Relaxed structures: F-43m GaAs(111)B on P-3m1 CaCd2As2(0001)

4 cells of GaAs(111)B on 3 of CaCd2As2(0001), with [1-10] along [1-100]; the film is strained by −4.7% and −4.7% in the plane and +2.3% along its normal. The learned potential PET-MAD placed the film on the substrate, for up to three pairs of terminations. DFT then relaxed up to 6 Å on each side of the interface, with the rest of the substrate held and the rest of the film rigid, and the same atoms of each slab alone.

The interface (52 As, 12 Ca, 24 Cd and 28 Ga atoms), relaxed in r2SCAN+rVV10:
116
Lattice="0 7.617 0 -6.5965 -3.8085 0 0 0 64" pbc="T T F"
Cd -4.399 -2.537 7.277
Cd -2.201 1.271 7.277
Cd -0.002 5.08 7.277
As -2.203 -1.268 7.846
As -4.402 2.54 7.846
As -0.004 2.54 7.846
Ca -6.595 -3.804 9.65
Ca -4.396 0.005 9.65
Ca -2.197 3.813 9.65
As -4.398 -2.539 11.332
As -2.2 1.27 11.332
As -0.001 5.078 11.332
Cd -2.199 -1.269 12.243
Cd -4.398 2.539 12.243
Cd 0 2.539 12.243
Cd -4.398 -2.539 14.15
Cd -2.199 1.27 14.15
Cd 0 5.078 14.15
As -2.199 -1.269 15.087
As -4.398 2.539 15.087
As 0 2.539 15.087
Ca -4.398 0 16.774
Ca 0 0 16.774
Ca -2.199 3.809 16.774
As -4.398 -2.539 18.461
As -2.199 1.27 18.461
As 0 5.078 18.461
Cd -2.199 -1.269 19.398
Cd -4.398 2.539 19.398
Cd 0 2.539 19.398
Cd -4.398 -2.539 21.305
Cd -2.199 1.27 21.305
Cd 0 5.078 21.305
As -2.199 -1.269 22.242
As -4.398 2.539 22.242
As 0 2.539 22.242
Ca -4.398 0 23.929
Ca 0 0 23.929
Ca -2.199 3.809 23.929
As -4.398 -2.539 25.616
As -2.199 1.27 25.616
As 0 5.078 25.616
Cd -2.199 -1.269 26.553
Cd -4.398 2.539 26.553
Cd 0 2.539 26.553
Cd -4.398 -2.539 28.46
Cd -2.199 1.27 28.46
Cd 0 5.078 28.46
As -0.03 2.521 29.386
As -4.398 2.575 29.385
As -2.168 6.33 29.385
Ca -4.398 0.001 30.834
Ca -0.001 -0.001 31.18
Ca -2.198 3.808 31.181
As -4.388 -2.232 32.809
As -6.338 1.119 32.804
As -2.461 1.115 32.808
Cd -0.395 2.304 33.983
Cd -4.411 3.002 33.985
Cd -1.795 6.12 33.987
Ga -4.397 0.003 34.102
As -4.398 0.005 36.548
As -1.009 1.943 36.506
As -4.417 3.718 36.506
As -1.175 5.779 36.508
Ga -3.22 1.906 37.425
Ga -0.038 3.883 37.426
Ga -3.342 5.648 37.425
Ga -0.003 0.004 37.451
As -3.312 -1.901 39.864
As -6.593 0.022 39.864
As 0 0.009 39.88
As -3.288 1.903 39.864
Ga -5.498 -1.897 40.768
Ga -2.2 0.007 40.768
Ga -5.498 1.911 40.768
Ga -2.2 3.815 40.768
As -5.498 -1.897 43.206
As -2.2 0.007 43.206
As -5.498 1.911 43.206
As -2.2 3.816 43.206
Ga -4.399 0.007 44.106
Ga -1.101 1.911 44.106
Ga -4.399 3.815 44.106
Ga -1.101 5.72 44.106
As -4.399 0.007 46.544
As -1.101 1.911 46.544
As -4.399 3.815 46.544
As -1.101 5.72 46.544
Ga -3.299 -1.897 47.443
Ga -0.001 0.007 47.443
Ga -3.299 1.911 47.443
Ga -0.001 3.815 47.443
As -3.299 -1.897 49.882
As -0.001 0.007 49.882
As -3.299 1.911 49.882
As -0.001 3.816 49.882
Ga -5.498 -1.897 50.781
Ga -2.2 0.007 50.781
Ga -5.498 1.911 50.781
Ga -2.2 3.815 50.781
As -5.506 -1.889 53.197
As -2.202 0.005 53.238
As -5.507 1.898 53.198
As -2.189 3.814 53.197
Ga -4.401 3.812 54.059
Ga -4.415 0.004 54.157
Ga -1.095 1.92 54.154
Ga -1.097 5.706 54.158
As -4.406 3.802 56.541
As -4.772 -0.002 56.626
As -0.923 2.222 56.622
As -0.925 5.394 56.627
Ga -3.223 -1.756 56.734
Ga -0.186 -0.002 56.731
Ga -3.216 1.746 56.733

The strained slab of F-43m GaAs(111)B alone (28 As and 28 Ga atoms), relaxed in r2SCAN+rVV10:
56
Lattice="0 7.617 0 -6.5965 -3.8085 0 0 0 34.56" pbc="T T F"
Ga -2.196 0.003 6.539
As -4.396 3.817 7.585
As -4.302 0.008 7.866
As -1.144 1.831 7.863
As -1.143 5.801 7.872
Ga -6.595 0.005 8.494
Ga -3.373 2.039 8.8
Ga -6.445 3.815 8.802
Ga -3.373 5.589 8.8
As -0.001 3.818 11.065
As -6.594 -3.799 11.219
As -3.301 -1.897 11.219
As -3.301 1.917 11.218
Ga -5.499 -1.896 12.084
Ga -2.201 0.009 12.084
Ga -5.499 1.913 12.084
Ga -2.201 3.817 12.084
As -5.499 -1.895 14.522
As -2.201 0.009 14.522
As -5.499 1.913 14.522
As -2.201 3.817 14.522
Ga -4.399 0.009 15.422
Ga -1.101 1.913 15.422
Ga -4.399 3.817 15.422
Ga -1.101 5.721 15.422
As -4.4 0.009 17.86
As -1.101 1.913 17.86
As -4.4 3.817 17.86
As -1.101 5.722 17.86
Ga -3.3 -1.896 18.759
Ga -0.002 0.009 18.759
Ga -3.3 1.913 18.759
Ga -0.002 3.817 18.759
As -3.3 -1.895 21.198
As -0.002 0.009 21.198
As -3.3 1.913 21.198
As -0.002 3.817 21.198
Ga -5.499 -1.896 22.097
Ga -2.201 0.009 22.097
Ga -5.499 1.913 22.097
Ga -2.201 3.817 22.097
As -5.507 -1.887 24.513
As -5.508 1.9 24.514
As -2.19 3.816 24.513
As -2.203 0.006 24.554
Ga -4.402 3.814 25.375
Ga -4.416 0.006 25.473
Ga -1.096 1.922 25.47
Ga -1.098 5.708 25.474
As -4.773 0 27.942
As -0.924 2.224 27.938
As -4.407 3.804 27.857
As -0.926 5.396 27.943
Ga -0.187 0 28.047
Ga -3.217 1.748 28.049
Ga -3.223 -1.755 28.05

The interface (52 As, 12 Ca, 24 Cd and 28 Ga atoms), relaxed in r2SCAN+rVV10:
116
Lattice="0 7.617 0 -6.5965 -3.8085 0 0 0 67.2" pbc="T T F"
Cd -4.399 -2.537 7.633
Cd -2.201 1.271 7.633
Cd -0.002 5.08 7.633
As -2.203 -1.268 8.202
As -4.402 2.54 8.202
As -0.004 2.54 8.202
Ca -6.595 -3.804 10.006
Ca -4.396 0.005 10.006
Ca -2.197 3.813 10.006
As -4.398 -2.539 11.688
As -2.2 1.27 11.688
As -0.001 5.078 11.688
Cd -2.199 -1.269 12.599
Cd -4.398 2.539 12.599
Cd 0 2.539 12.599
Cd -4.398 -2.539 14.506
Cd -2.199 1.27 14.506
Cd 0 5.078 14.506
As -2.199 -1.269 15.444
As -4.398 2.539 15.444
As 0 2.539 15.444
Ca -4.398 0 17.13
Ca 0 0 17.13
Ca -2.199 3.809 17.13
As -4.398 -2.539 18.817
As -2.199 1.27 18.817
As 0 5.078 18.817
Cd -2.199 -1.269 19.754
Cd -4.398 2.539 19.754
Cd 0 2.539 19.754
Cd -4.398 -2.539 21.661
Cd -2.199 1.27 21.661
Cd 0 5.078 21.661
As -2.199 -1.269 22.598
As -4.398 2.539 22.598
As 0 2.539 22.598
Ca -4.398 0 24.285
Ca 0 0 24.285
Ca -2.199 3.809 24.285
As -4.398 -2.539 25.972
As -2.199 1.27 25.972
As 0 5.078 25.972
Cd -2.199 -1.269 26.909
Cd -4.398 2.539 26.909
Cd 0 2.539 26.909
Cd -4.398 -2.539 28.816
Cd -2.199 1.27 28.816
Cd 0 5.078 28.816
As -2.199 -1.266 29.711
As -4.402 2.536 29.711
As -0.007 2.542 29.709
Ca -6.556 -3.779 31.476
Ca -4.404 -0.054 31.475
Ca -2.253 3.836 31.475
As -2.209 1.27 32.995
As -0.009 5.08 32.988
As -4.407 -2.538 33.383
Cd -2.138 -1.221 33.999
Cd -4.407 2.454 33.998
Cd -0.092 2.585 33.997
As -4.501 1.32 36.542
As -1.027 3.213 36.543
As -1.128 6.871 36.544
Ga -3.198 -0.365 37.635
Ga -0.317 1.228 37.632
Ga -3.139 2.926 37.633
Ga -0.018 5.071 37.666
As -3.356 -0.638 40.044
As -0.006 1.228 40.042
As -3.296 3.195 40.043
As -0.02 5.071 40.078
Ga -2.219 1.262 40.948
Ga -5.547 -0.652 40.96
Ga -5.495 3.146 40.96
Ga -2.213 5.1 40.96
As -5.518 -0.643 43.393
As -2.219 1.261 43.393
As -5.518 3.166 43.393
As -2.219 5.07 43.393
Ga -4.418 -2.547 44.292
Ga -1.12 -0.643 44.292
Ga -4.418 1.261 44.292
Ga -1.12 3.166 44.292
As -4.418 -2.547 46.731
As -1.12 -0.643 46.731
As -4.418 1.262 46.731
As -1.12 3.166 46.731
Ga -3.319 -0.643 47.63
Ga -0.02 1.261 47.63
Ga -3.319 3.166 47.63
Ga -0.02 5.07 47.63
As -3.319 -0.643 50.069
As -0.021 1.262 50.069
As -3.319 3.166 50.069
As -0.021 5.07 50.069
Ga -5.518 -0.643 50.968
Ga -2.219 1.261 50.968
Ga -5.518 3.166 50.968
Ga -2.219 5.07 50.968
As -5.518 -0.643 53.406
As -2.219 1.261 53.406
As -5.518 3.166 53.406
As -2.219 5.07 53.406
Ga -4.418 -2.547 54.003
Ga -1.133 -0.62 54.403
Ga -4.392 1.261 54.404
Ga -1.134 3.142 54.404
As -4.427 -2.556 56.269
As -1.196 -0.537 56.966
As -4.297 1.257 56.968
As -1.19 3.057 56.967
Ga -0.027 5.07 57.181
Ga -6.272 -2.554 57.783
Ga -3.509 -0.959 57.785
Ga -3.503 3.471 57.79
As -4.428 -2.55 59.548

The strained slab of F-43m GaAs(111)B alone (28 As and 28 Ga atoms), relaxed in r2SCAN+rVV10:
56
Lattice="0 7.617 0 -6.5965 -3.8085 0 0 0 38.4" pbc="T T F"
As -4.513 1.256 7.686
As -1.074 3.244 7.685
As -1.079 6.889 7.685
Ga -3.11 -0.28 8.837
Ga -0.451 1.258 8.833
Ga -3.107 2.793 8.832
Ga -0.024 5.066 8.86
As -6.589 -2.549 11.242
As -3.338 -0.67 11.245
As -3.338 3.192 11.241
As -0.025 5.069 11.279
Ga -2.223 1.26 12.131
Ga -5.531 -0.633 12.162
Ga -5.53 3.149 12.161
Ga -2.21 5.066 12.162
As -5.523 -0.643 14.595
As -2.225 1.261 14.595
As -5.523 3.165 14.595
As -2.225 5.07 14.595
Ga -4.424 -2.547 15.494
Ga -1.125 -0.643 15.494
Ga -4.424 1.261 15.494
Ga -1.125 3.165 15.494
As -4.424 -2.547 17.933
As -1.125 -0.643 17.933
As -4.424 1.261 17.933
As -1.125 3.165 17.933
Ga -3.324 -0.643 18.832
Ga -0.026 1.261 18.832
Ga -3.324 3.165 18.832
Ga -0.026 5.07 18.832
As -3.324 -0.643 21.27
As -0.026 1.261 21.27
As -3.324 3.165 21.27
As -0.026 5.07 21.27
Ga -5.523 -0.643 22.17
Ga -2.225 1.261 22.17
Ga -5.523 3.165 22.17
Ga -2.225 5.069 22.17
As -5.523 -0.643 24.608
As -2.225 1.261 24.608
As -5.523 3.165 24.608
As -2.225 5.07 24.608
Ga -4.423 -2.547 25.205
Ga -1.138 -0.621 25.605
Ga -4.397 1.261 25.606
Ga -1.139 3.142 25.606
As -4.433 -2.557 27.471
As -1.201 -0.537 28.168
As -4.303 1.257 28.169
As -1.196 3.056 28.169
Ga -0.033 5.07 28.383
Ga -6.278 -2.554 28.984
Ga -3.514 -0.96 28.986
Ga -3.508 3.47 28.991
As -4.433 -2.551 30.749
